Relaxed surfaces of InSn8Li6Br24 (C2)

Miller indices refer to the conventional cell with roughly a = 13.7 Å, b = 25.7 Å, c = 15.1 Å, beta = 111.8°. A slab's termination, or an adsorbate's site, needn't be the most stable one. Unless it was free, the lattice is the bulk crystal's, which may come from another functional.

A (100) slab (96 Br, 4 In, 24 Li and 32 Sn atoms), relaxed in r2SCAN with the first 60 atoms held:
156
Lattice="15.2971 0 0 0 26.0202 0 0 0 25.2268" pbc="T T F"
Br 10.203 12.994 10.532
Br 11.024 25.916 10.621
Li 13.57 25.964 10.667
Br 6.697 10.941 10.813
Br 6.741 15.053 10.795
Br 9.866 17.199 10.81
Br 13.894 6.715 10.935
Br 9.95 8.858 10.894
Br 2.153 26.012 10.943
Br 6.33 1.964 11.035
Br 2.892 8.546 10.979
Br 2.972 17.394 11.038
Br 13.794 19.241 10.961
Br 2.53 22.01 11.005
Br 14.218 2.315 11.112
Br 2.281 4.04 11.072
Br 13.557 11.08 11.115
Br 13.517 14.883 11.132
Br 6.628 19.493 11.113
Br 10.24 21.373 11.1
Br 14.369 23.592 11.123
Br 6.095 23.897 11.065
Br 10.298 4.586 11.165
Li 4.773 0.062 11.278
Br 2.858 12.989 11.318
Br 6.658 6.671 11.353
Li 12.483 8.74 11.498
Li 12.376 17.184 11.479
Li 5.417 8.818 11.609
Li 5.569 17.236 11.586
Li 2.016 4.226 13.641
Li 2.168 21.828 13.618
Li 10.506 4.174 13.747
Li 10.399 21.75 13.728
Li 2.813 13.073 13.949
Br 0.928 19.681 13.874
Br 4.727 25.999 13.909
Br 9.366 1.873 14.095
Br 0.957 6.483 14.114
Br 12.642 8.363 14.127
Br 8.514 10.582 14.104
Br 8.664 15.325 14.115
Br 12.584 17.596 14.061
Br 9.325 24.09 14.112
Br 4.613 4.384 14.189
Br 5.055 8.999 14.222
Br 1.49 10.887 14.162
Br 1.255 14.974 14.191
Br 5.305 17.05 14.154
Br 4.693 21.556 14.248
Br 9.088 6.231 14.265
Br 5.432 13.002 14.283
Br 8.989 19.725 14.292
Br 12.932 21.868 14.333
Br 0.844 2.043 14.432
Br 13.016 4.189 14.417
Br 0.888 23.952 14.414
Br 11.858 12.906 14.606
Li 9.312 12.953 14.559
Br 12.679 26.005 14.695
Br 3.322 6.66 7.31
Br 7.313 13.001 7.437
Br 11.209 2.346 7.621
Br 15.156 4.686 7.595
Br 3.431 19.501 7.643
Br 11.055 23.623 7.573
Br 11.62 6.774 7.74
Br 11.915 11.089 7.676
Br 11.943 14.903 7.665
Br 11.723 19.194 7.661
Br 15.232 21.293 7.736
Br 4.162 23.926 7.663
Li 5.464 0.047 7.846
Br 8 0.011 7.796
Br 3.869 1.879 7.813
Br 7.883 4.13 7.839
Br 7.019 17.399 7.842
Br 7.083 8.538 7.877
Br 0.186 8.885 7.89
Br 3.432 10.906 7.933
Br 7.631 21.937 7.851
Li 12.989 8.824 8.026
Br 3.392 15.083 7.968
Li 13.078 17.128 8.001
Br 0.272 17.187 7.995
Li 11.868 25.994 8.128
Li 4.519 8.595 8.237
Br 14.435 25.911 8.164
Br 15.246 13.019 8.283
Li 4.45 17.374 8.421
Sn 8.761 15.29 8.911
Sn 8.814 10.683 9.001
Sn 1.341 6.519 9.183
Sn 1.083 2.143 9.337
Sn 12.752 4.724 9.283
Sn 5.13 12.991 9.292
Sn 8.686 19.442 9.34
Sn 12.749 21.193 9.291
Sn 5.143 22.004 9.325
Sn 1.027 23.902 9.272
In 5.061 4.163 9.356
In 12.713 12.992 9.398
Sn 9.064 2.201 9.457
Sn 8.655 6.556 9.493
Sn 1.371 19.496 9.458
Sn 9.137 23.934 9.48
Sn 1.334 10.721 9.837
Sn 1.327 15.229 9.911
Sn 6.258 2.219 15.315
Sn 6.251 23.731 15.39
Sn 13.745 10.924 15.747
Sn 14.228 19.567 15.734
Sn 6.214 6.486 15.769
Sn 13.819 15.211 15.77
In 10.17 26.002 15.828
Sn 14.197 6.432 15.887
Sn 10.134 8.183 15.936
Sn 2.443 8.994 15.902
Sn 6.502 15.153 15.89
In 2.524 17.173 15.871
Sn 10.13 17.734 15.944
Sn 2.455 26.001 15.935
Sn 6.558 10.892 15.955
Sn 6.244 19.529 16.044
Sn 14.069 23.693 16.226
Sn 14.121 2.28 16.315
Li 3.135 4.364 16.806
Br 7.637 0.009 16.944
Li 3.066 21.605 16.99
Br 8.447 12.901 17.063
Li 11.015 12.983 17.099
Li 9.805 4.118 17.225
Br 7.314 4.176 17.232
Li 9.894 21.834 17.2
Br 4.193 2.073 17.259
Br 0.503 21.548 17.35
Br 7.399 21.895 17.337
Br 4.154 23.916 17.294
Br 0.566 4.389 17.384
Br 15.252 8.927 17.376
Br 14.882 13.021 17.431
Li 2.121 13.057 17.38
Br 3.716 14.889 17.414
Br 14.999 17.141 17.388
Br 7.651 8.282 17.491
Br 11.262 19.784 17.487
Br 10.939 1.893 17.562
Br 11.159 6.184 17.565
Br 4.154 6.49 17.584
Br 3.423 10.916 17.563
Br 11.673 15.356 17.605
Br 7.727 17.696 17.631
Br 10.968 24.099 17.551
Br 11.828 10.613 17.654
Br 0.272 26.011 17.79
Br 4.264 19.67 17.916

A (110) slab (48 Br, 2 In, 12 Li and 16 Sn atoms), relaxed in r2SCAN with the first 37 atoms held:
78
Lattice="14.7461 0 0 2.6667 15.0629 0 0 0 27.2636" pbc="T T F"
Br 7.761 13.737 11.138
Br 15.186 13.819 11.096
Br 14.092 6.735 11.343
Li 5.342 1.291 11.406
Sn 9.831 0.806 11.531
Li 2.822 14.472 11.674
Li 1.635 7.77 11.793
Sn 11.849 8.216 11.875
Br 14.976 2.034 12.095
Br 7.594 2.235 12.185
Br 9.281 10.338 12.373
Br 16.512 10.296 12.386
Sn 12.793 3.954 12.64
Sn 14.149 11.904 12.744
Br 11.331 13.488 12.97
Br 3.314 6.314 13.126
Br 10.529 5.925 13.338
Br 4.198 13.038 13.352
Br 4.258 1.437 13.801
Sn 1.88 3.391 14.066
Br 11.552 2.075 14.185
Br 13.089 9.081 14.16
Br 5.295 9.328 14.502
Br 6.655 5.681 14.831
Br 14.273 4.882 14.932
Sn 2.81 11.186 14.96
Br 15.466 13.205 15.049
Br 7.841 12.438 15.162
Li 10.285 13.305 15.392
Li 9.074 6.344 15.525
In 4.355 6.932 15.525
Li 14.431 7.403 15.538
Sn 5.688 14.464 15.525
Li 13.151 0.717 15.61
Br 0.882 1.469 15.871
Br 9.147 8.903 16.015
Br 8.023 0.735 16.077
Br 5.962 7.902 7.052
Br 5.04 0.937 8.034
Br 7.649 4.22 8.246
Li 7.262 1.798 8.422
In 2.65 2.563 8.411
Li 8.039 8.04 8.465
Br 8.576 10.551 8.669
Sn 4.796 6.352 8.891
Sn 6.267 13.081 8.871
Br 11.488 15.056 9.135
Br 10.206 6.882 9.189
Br 2.787 7.982 9.512
Br 4.282 14.816 9.595
Br 10.984 3.201 10.181
Br 5.092 11.128 10.268
Br 12.906 10.593 10.401
Sn 10.219 12.076 10.507
Sn 8.802 5.006 10.589
Br 6.641 7.432 10.722
Li 7.219 9.969 10.793
Br 3.864 3.308 10.874
Sn 5.774 2.848 16.306
Br 2.048 8.134 16.273
Br 3.415 4.566 16.616
Br 11.797 11.825 16.695
Br 10.219 4.622 16.892
Sn 6.653 10.508 16.852
Br 4.486 12.339 17.35
Br 12.679 7.56 17.706
Br 4.503 0.764 17.81
Br 11.835 0.34 17.858
Br 5.395 7.61 17.918
Sn 10.567 9.996 18.144
Sn 9.498 1.479 18.369
Li 7.231 6.025 18.487
Li 9.031 14.258 18.513
Br 6.678 3.672 18.778
Br 8.446 11.787 18.916
Sn 11.411 5.61 19.039
Br 9.226 7.056 19.679
Br 11.11 14.534 19.794

A (20-1) slab (96 Br, 4 In, 24 Li and 32 Sn atoms), relaxed in r2SCAN with the first 77 atoms held:
156
Lattice="19.3081 0 0 1.7753 19.2263 0 0 0 29.5933" pbc="T T F"
Li 17.881 4.347 11.352
Br 20.73 18.883 11.489
Br 19.535 9.234 11.748
Br 6.619 3.162 11.752
Br 15.992 2.646 11.889
Br 3.72 6.05 11.884
Br 4.163 15.785 11.926
Br 10.995 18.8 11.949
Br 13.524 6.043 11.979
Br 7.362 12.92 12.011
Br 16.811 12.531 12.248
Br 14.018 15.548 12.284
Sn 9.133 2.876 12.786
In 3.608 8.934 12.786
Sn 16.969 15.456 12.786
Br 19.897 15.344 13.324
Br 17.149 18.403 13.288
Br 12.414 2.486 13.623
Br 18.603 5.563 13.561
Br 16.044 9.012 13.646
Br 7.351 18.021 13.594
Br 6.47 8.558 13.689
Br 10.507 15.251 13.683
Br 9.079 5.406 13.821
Br 3.621 12.329 13.824
Br 13.211 12.026 14.084
Li 8.639 13.527 14.22
Li 14.252 7.218 14.252
Sn 18.835 8.542 14.286
Br 2.158 1.827 14.375
Li 13.394 0.327 14.524
Sn 5.102 1.816 14.498
Sn 2.322 5.015 14.537
Sn 10.306 18.015 14.472
Li 6.806 6.291 14.609
Li 1.441 13.249 14.612
Sn 16.154 11.63 14.859
Sn 13.142 15.049 14.917
Br 9.554 11.247 15.046
Br 12.096 8.417 15.08
Br 19.058 11.338 15.192
Br 13.169 17.941 15.208
Br 6.491 14.352 15.323
Br 17.567 1.545 15.38
Br 7.981 1.85 15.378
Br 14.875 5.045 15.392
Br 3.127 17.173 15.439
Li 0.432 0.318 15.484
Br 5.015 4.562 15.494
Br 16.155 14.703 15.51
Br 2.414 7.669 15.552
Sn 17.508 4.739 16.243
In 11.928 10.858 16.243
Sn 6.39 16.932 16.243
Br 14.203 0.813 16.934
Br 4.674 0.976 17.047
Li 2.398 2.11 17.002
Br 7.711 7.003 16.976
Br 18.833 17.164 16.992
Br 1.375 4.387 17.106
Br 17.446 7.39 17.094
Br 1.953 13.96 17.108
Br 8.949 16.594 17.163
Br 10.795 3.803 17.294
Br 4.761 10.274 17.278
Br 14.343 10.467 17.406
Br 11.759 13.258 17.44
Sn 10.772 6.721 17.627
Sn 7.643 10.034 17.569
Sn 16.854 0.66 17.949
Li 8.737 2.294 17.873
Li 16.947 15.539 17.877
Li 2.972 8.43 17.962
Sn 4.951 13.132 18.014
Sn 2.252 16.824 17.988
Br 0.736 0.53 18.111
Sn 13.6 3.767 18.2
Br 2.12 1.577 6.929
Br 12.222 10.909 7.557
Sn 15.462 10.996 7.731
Br 17.835 0.518 8.012
Sn 12.24 14.117 7.968
Br 5.636 13.687 8.325
Li 17.474 2.958 8.437
Br 15.13 3.991 8.367
Br 11.196 7.003 8.376
Br 18.009 11.446 8.429
Br 3.137 17.253 8.356
Br 8.277 10.821 8.533
Li 10.477 9.475 8.57
Br 14.882 13.573 8.555
Br 12.609 16.693 8.671
Li 5.301 16.113 8.816
In 1.065 0.72 9.032
Sn 14.725 6.556 9.409
Sn 8.117 13.785 9.449
Br 19.531 3.248 9.86
Br 7.482 16.583 9.883
Br 7.677 7.084 10.052
Br 14.864 9.93 10.129
Br 4.952 10.038 10.146
Li 12.558 11.06 10.07
Br 17.749 16.244 10.052
Br 10.247 3.762 10.255
Br 17.192 6.564 10.277
Br 13.046 0.208 10.36
Br 1.565 12.937 10.355
Br 11.486 13.369 10.427
Br 3.125 0.656 10.666
Sn 1.574 16.055 10.721
Sn 17.88 19.102 10.653
Li 18.705 11.414 10.827
Sn 10.464 6.621 10.926
Li 13.019 17.579 10.958
Sn 13.247 2.919 11.059
Li 5.963 5.502 11.126
Sn 7.56 9.764 11.087
Br 10.824 9.565 11.169
Sn 4.202 12.813 11.206
Li 5.867 17.71 11.491
Li 15.411 8.259 18.287
Br 9.629 0.046 18.424
Br 10.597 9.666 18.382
Li 9.675 14.489 18.357
Br 17.602 13.083 18.501
Br 0.938 9.776 18.668
Br 7.704 12.686 18.803
Br 5.158 15.924 18.822
Br 16.434 3.652 18.867
Br 13.377 6.603 18.86
Br 3.945 6.439 19.184
Br 6.857 3.255 19.263
Sn 20.006 13.047 19.516
Br 15.52 16.102 19.745
Sn 6.968 6.339 19.838
In 14.785 18.965 19.997
Li 4.746 10.149 20.233
Li 10.577 3.836 20.324
Br 9.871 6.254 20.319
Br 7.111 9.227 20.26
Br 10.91 15.771 20.325
Br 16.626 9.079 20.45
Br 4.129 12.508 20.54
Br 19.785 15.553 20.662
Br 12.878 3.139 20.768
Br 19.699 6.621 20.826
Li 17.622 16.789 20.783
Sn 11.337 18.308 20.896
Br 17.475 19.21 20.936
Br 8.589 18.929 21.039
Sn 19.171 9.245 21.102
Sn 6.691 2.332 21.811
Sn 3.132 6.31 21.772
Br 9.311 2.519 22.123
Br 3.405 8.93 22.056
Br 6.101 5.783 22.456

A (111) slab (96 Br, 4 In, 24 Li and 32 Sn atoms), relaxed in r2SCAN with the first 106 atoms held:
156
Lattice="14.7461 0 0 -5.5441 22.3463 0 0 0 34.2654" pbc="T T F"
Br -2.23 17.039 11.538
Sn 10.146 1.026 12.349
Sn 0.325 12.398 12.288
Br 8.728 14.879 12.343
Li 9.767 6.189 12.519
Br 4.155 3.601 12.631
Br -1.05 9.934 12.605
Br 11.372 4.196 12.672
In 5.264 6.674 12.659
Br 1.111 15.616 12.67
Br 6.602 9.653 12.764
Br -3.778 20.829 12.963
Br 3.737 20.873 12.974
Li 0.252 7.768 13.231
Br -2.127 13.747 13.549
Li 3.53 15.824 13.607
Br 7.761 2.074 13.674
Br 0.44 2.166 13.681
Sn 3.659 10.548 13.874
Br 4.825 13.675 13.95
In -1.189 16.327 13.911
Br 7.545 18.872 13.854
Br 10.14 8.239 14.145
Sn 8.604 22.021 14.101
Li 8.887 16.724 14.166
Br 2.475 8.135 14.299
Br -0.249 18.907 14.274
Li 2.822 2.426 14.514
Br 1.319 11.887 14.95
Br 8.727 11.874 14.959
Br 11.331 0.914 15.114
Sn 12.498 3.696 15.113
Br -1.114 6.491 15.101
Br 4.198 0.331 15.209
Br -3.478 16.987 15.155
Li 8.009 4.175 15.257
Br 6.709 6.274 15.285
Sn 7.724 9.28 15.35
Br 3.603 17.761 15.349
Sn -2.735 20.26 15.627
Br 2.896 4.455 16.231
Br 7.431 16.024 16.232
Br -1.855 10.028 16.294
Br -0.108 15.647 16.3
Br 10.261 4.58 16.412
Li 10.738 11.382 16.357
Sn 6.117 13.319 16.39
Br 2.297 21.228 16.447
Br 5.031 10.52 16.625
Sn 11.44 7.77 16.72
Br -4.824 21.942 16.747
Li 1.601 13.739 16.763
Sn 1.315 18.602 16.898
Li 4.741 21.851 17.092
Br 6.308 19.924 17.31
Br 6.925 3.062 17.382
Br 3.88 14.416 17.633
Sn 0.714 5.817 17.69
Br 11.204 13.492 17.706
Sn 5.688 0.428 17.805
Sn 5.196 17.481 17.759
Br -0.527 3.41 18.041
Br 2.012 8.867 18.018
Br 9.533 9.644 17.959
Br -1.08 20.134 18.233
Li 1.072 1.51 18.559
Sn 4.546 4.597 18.62
Li 4.302 9.521 18.938
Br 10.69 1.284 18.968
Sn 9.051 15.488 18.971
Br 0.812 12.692 19.078
Br -4.367 18.364 19.142
Br 3.549 2.019 19.171
Sn -0.23 9.86 19.24
Br -1.551 7.143 19.307
Br 5.981 7.585 19.327
Li 9.915 11.789 19.279
Br 7.741 13.02 19.258
Br 2.994 18.684 19.307
Sn 8.535 2.944 20.077
Br 2.193 5.426 20.132
Sn -1.934 13.919 20.138
Li -2.312 19.082 20.308
Br 7.161 0.481 20.394
Br 6.822 16.494 20.42
In 7.931 19.567 20.447
Br 9.322 6.162 20.458
Br -0.708 17.089 20.461
Br 0.067 0.2 20.552
Br -2.799 11.419 20.763
Br 4.433 11.376 20.752
Li 2.919 20.661 21.02
Br 6.083 4.293 21.337
Li 11.741 6.37 21.396
Br 10.428 14.967 21.463
Br 3.106 15.059 21.469
Br 1.01 9.419 21.643
Sn 11.87 1.095 21.663
Br 13.035 4.222 21.738
In 7.022 6.874 21.7
Sn 2.069 12.568 21.89
Br -1.94 21.132 21.933
Li 2.352 7.27 21.954
Br 7.962 9.453 22.063
Br 5.141 21.028 22.088
Li 5.488 15.319 22.302
Br 1.909 20.349 6.62
Sn 2.663 18.103 7.831
Li 3.724 21.28 8.005
Br 5.113 19.225 8.218
Br 9.411 14.256 8.542
Br 8.753 0.565 9.744
Sn 7.099 15.23 9.967
Br 8.659 18.322 10.23
Br 1.685 18.792 10.173
Br 6.21 12.791 10.43
Sn 10.955 13.878 10.786
Li 1.932 21.119 11.127
Br 10.063 11.437 11.216
Sn 6.256 2.468 11.321
Br 2.568 10.967 11.309
Sn 6.321 19.279 11.434
Br 7.736 5.517 11.458
Br 7.326 22.185 11.464
Br -0.232 22.318 11.543
Br 5.074 16.641 11.685
Li -4.109 18.68 11.691
Li 7.809 11.924 12.258
Br 9.463 2.392 22.734
Br -0.798 13.78 22.812
Br 1.391 19.634 22.782
Sn 0.479 17.112 22.918
Br 4.71 7.575 22.954
Sn -4.205 21.867 22.988
Br 9.515 19.378 23.144
Br 11.885 8.258 23.168
Br 6.889 13.33 23.207
Li -3.937 16.888 23.218
Li -1.96 11.605 23.326
Sn 5.441 10.673 23.414
Li 9.931 4.541 23.896
Br 0.692 6.514 23.888
Br 8.029 6.152 24.092
Sn -0.646 3.826 24.189
Br -1.824 17.763 24.154
Br 12.928 1.163 24.325
Br 10.282 11.916 24.375
Br 3.334 12.208 24.465
Sn 9.314 9.166 24.889
Br 9.233 15.879 24.994
Br -0.515 10.561 25.084
Br 11.912 4.871 25.383
Sn -1.354 8.068 25.48
Sn 8.324 13.451 25.556
Br 7.032 10.374 26.026
Br 11.009 8.996 27.044
